Relaxed structures: Fm-3m HoAs(100) on Immm Na2PtO2(001)

5 cells of HoAs(100) on 6 of Na2PtO2(001), with [031] along [010]; the film is strained by +3.2% and −0.4% in the plane and −0.2% along its normal. The learned potential PET-MAD placed the film on the substrate, for up to three pairs of terminations. DFT then relaxed up to 6 Å on each side of the interface, with the rest of the substrate held and the rest of the film rigid, and the same atoms of each slab alone.

The interface (20 As, 20 Ho, 48 Na, 48 O and 24 Pt atoms), relaxed in r2SCAN+rVV10:
160
Lattice="0 9.0776 0 -9.4078 0 0 0 0 43.2" pbc="T T F"
Na -6.273 0.01 7.413
Na -3.137 0.01 7.413
Na -0.001 0.01 7.413
Na -6.273 4.548 7.413
Na -3.137 4.548 7.413
Na -0.001 4.548 7.413
O -9.403 2.278 7.583
O -6.267 2.278 7.583
O -3.131 2.278 7.583
O -9.403 6.817 7.583
O -6.267 6.817 7.583
O -3.131 6.817 7.583
Pt -7.836 2.269 8.883
Pt -4.7 2.269 8.883
Pt -1.564 2.269 8.883
Pt -7.836 6.808 8.883
Pt -4.7 6.808 8.883
Pt -1.564 6.808 8.883
O -9.403 2.271 10.216
O -6.267 2.271 10.216
O -3.131 2.271 10.216
O -9.403 6.81 10.216
O -6.267 6.81 10.216
O -3.131 6.81 10.216
Na -6.275 0.001 10.601
Na -3.139 0.001 10.601
Na -0.003 0.001 10.601
Na -6.275 4.54 10.601
Na -3.139 4.54 10.601
Na -0.003 4.54 10.601
Na -7.834 2.269 11.949
Na -4.698 2.269 11.949
Na -1.562 2.269 11.949
Na -7.834 6.808 11.949
Na -4.698 6.808 11.949
Na -1.562 6.808 11.949
O -7.84 0 12.303
O -4.704 0 12.303
O -1.568 0 12.303
O -7.84 4.539 12.303
O -4.704 4.539 12.303
O -1.568 4.539 12.303
Pt -6.272 0 13.628
Pt -3.136 0 13.628
Pt 0 0 13.628
Pt -6.272 4.539 13.628
Pt -3.136 4.539 13.628
Pt 0 4.539 13.628
O -7.84 0 14.953
O -4.704 0 14.953
O -1.568 0 14.953
O -7.84 4.539 14.953
O -4.704 4.539 14.953
O -1.568 4.539 14.953
Na -7.84 2.269 15.274
Na -4.704 2.269 15.274
Na -1.568 2.269 15.274
Na -7.84 6.808 15.274
Na -4.704 6.808 15.274
Na -1.568 6.808 15.274
Na -6.272 0 16.658
Na -3.136 0 16.658
Na 0 0 16.658
Na -6.272 4.539 16.658
Na -3.136 4.539 16.658
Na 0 4.539 16.658
O -6.272 2.269 16.979
O -3.136 2.269 16.979
O 0 2.269 16.979
O -6.272 6.808 16.979
O -3.136 6.808 16.979
O 0 6.808 16.979
Pt -7.84 2.269 18.303
Pt -4.704 2.269 18.303
Pt -1.568 2.269 18.303
Pt -7.84 6.808 18.303
Pt -4.704 6.808 18.303
Pt -1.568 6.808 18.303
O -3.14 2.226 19.619
O -6.273 2.266 19.621
O 0.001 2.301 19.62
O -6.271 6.811 19.621
O -3.137 6.777 19.62
O -9.404 6.851 19.618
Na -6.274 4.54 19.94
Na -9.391 0.045 19.969
Na -6.27 0 19.995
Na -3.106 4.492 19.954
Na -0.034 4.586 19.953
Na -3.154 9.033 19.972
Na -1.583 2.273 21.308
Na -7.856 2.405 21.334
Na -4.686 6.671 21.335
Na -1.551 6.807 21.308
Na -4.728 2.128 21.351
Na -7.815 6.949 21.35
O -1.567 0.001 21.61
O -4.619 4.342 21.629
O -7.931 4.736 21.631
O -7.724 0.196 21.794
O -1.57 4.54 21.753
O -4.814 8.881 21.794
Pt -6.275 4.537 22.873
Pt -0.005 0.153 22.979
Pt -3.157 4.376 23.047
Pt -9.393 4.696 23.048
Pt -3.125 8.921 22.982
Pt -6.269 9.074 23.203
O -4.813 4.121 24.19
O -7.736 4.945 24.193
O -1.564 9.075 24.228
O -8.004 0.375 24.429
Na -1.427 2.259 24.377
Na -1.707 6.813 24.378
O -4.536 8.692 24.43
Na -4.35 1.903 24.505
Na -7.546 2.643 24.494
O -1.571 4.534 24.468
Na -4.998 6.424 24.496
Na -8.186 7.167 24.503
Ho -1.575 4.531 26.809
Ho -8.971 0.748 26.925
Ho -3.585 8.312 26.93
As -2.587 1.871 26.997
As -0.56 7.189 26.997
As -8.161 3.537 27.097
As -4.395 5.521 27.098
As -6.278 9.067 27.087
Ho -5.361 2.812 27.34
Ho -7.196 6.245 27.339
As -9.11 0.865 29.889
Ho -2.476 1.812 29.898
As -1.574 4.53 29.904
Ho -0.671 7.247 29.898
As -3.446 8.194 29.89
As -5.332 2.733 30.02
Ho -8.234 3.579 29.954
Ho -4.322 5.479 29.954
As -7.224 6.325 30.02
Ho -6.278 9.068 29.958
Ho -9.099 0.898 32.82
As -2.516 1.806 32.791
Ho -5.336 2.714 32.82
As -8.161 3.622 32.791
Ho -1.573 4.529 32.82
As -4.398 5.437 32.791
Ho -7.218 6.345 32.82
As -0.634 7.253 32.791
Ho -3.454 8.16 32.82
As -6.279 9.069 32.791
Ho -2.517 1.808 35.61
Ho -8.162 3.624 35.61
Ho -4.398 5.439 35.61
Ho -0.635 7.255 35.61
Ho -6.28 9.07 35.61
As -9.1 0.9 35.751
As -5.336 2.715 35.751
As -1.573 4.531 35.751
As -7.218 6.346 35.751
As -3.455 8.162 35.751

The strained slab of Fm-3m HoAs(100) alone (20 As and 20 Ho atoms), relaxed in r2SCAN+rVV10:
40
Lattice="0 9.0776 0 -9.4078 0 0 0 0 22.4" pbc="T T F"
As -2.514 1.807 6.85
As -8.158 3.622 6.85
As -4.395 5.438 6.85
As -0.632 7.253 6.85
As -6.277 9.069 6.85
Ho -9.1 0.899 7.014
Ho -5.337 2.715 7.014
Ho -1.573 4.53 7.014
Ho -7.218 6.346 7.014
Ho -3.455 8.161 7.014
As -9.1 0.898 9.801
Ho -2.514 1.806 9.758
As -5.337 2.714 9.801
Ho -8.159 3.621 9.758
As -1.573 4.529 9.801
Ho -4.396 5.437 9.758
As -7.218 6.345 9.801
Ho -0.632 7.252 9.758
As -3.455 8.16 9.801
Ho -6.277 9.068 9.758
As -2.515 1.804 12.634
As -8.16 3.62 12.634
As -4.397 5.435 12.634
As -0.634 7.251 12.634
As -6.278 9.066 12.634
Ho -9.098 0.896 12.663
Ho -5.335 2.712 12.663
Ho -1.572 4.527 12.663
Ho -7.217 6.343 12.663
Ho -3.454 8.158 12.663
Ho -2.516 1.806 15.453
Ho -8.161 3.622 15.453
Ho -4.398 5.437 15.453
Ho -0.634 7.253 15.453
Ho -6.279 9.069 15.453
As -9.099 0.898 15.595
As -5.336 2.713 15.595
As -1.573 4.529 15.595
As -7.217 6.344 15.595
As -3.454 8.16 15.595
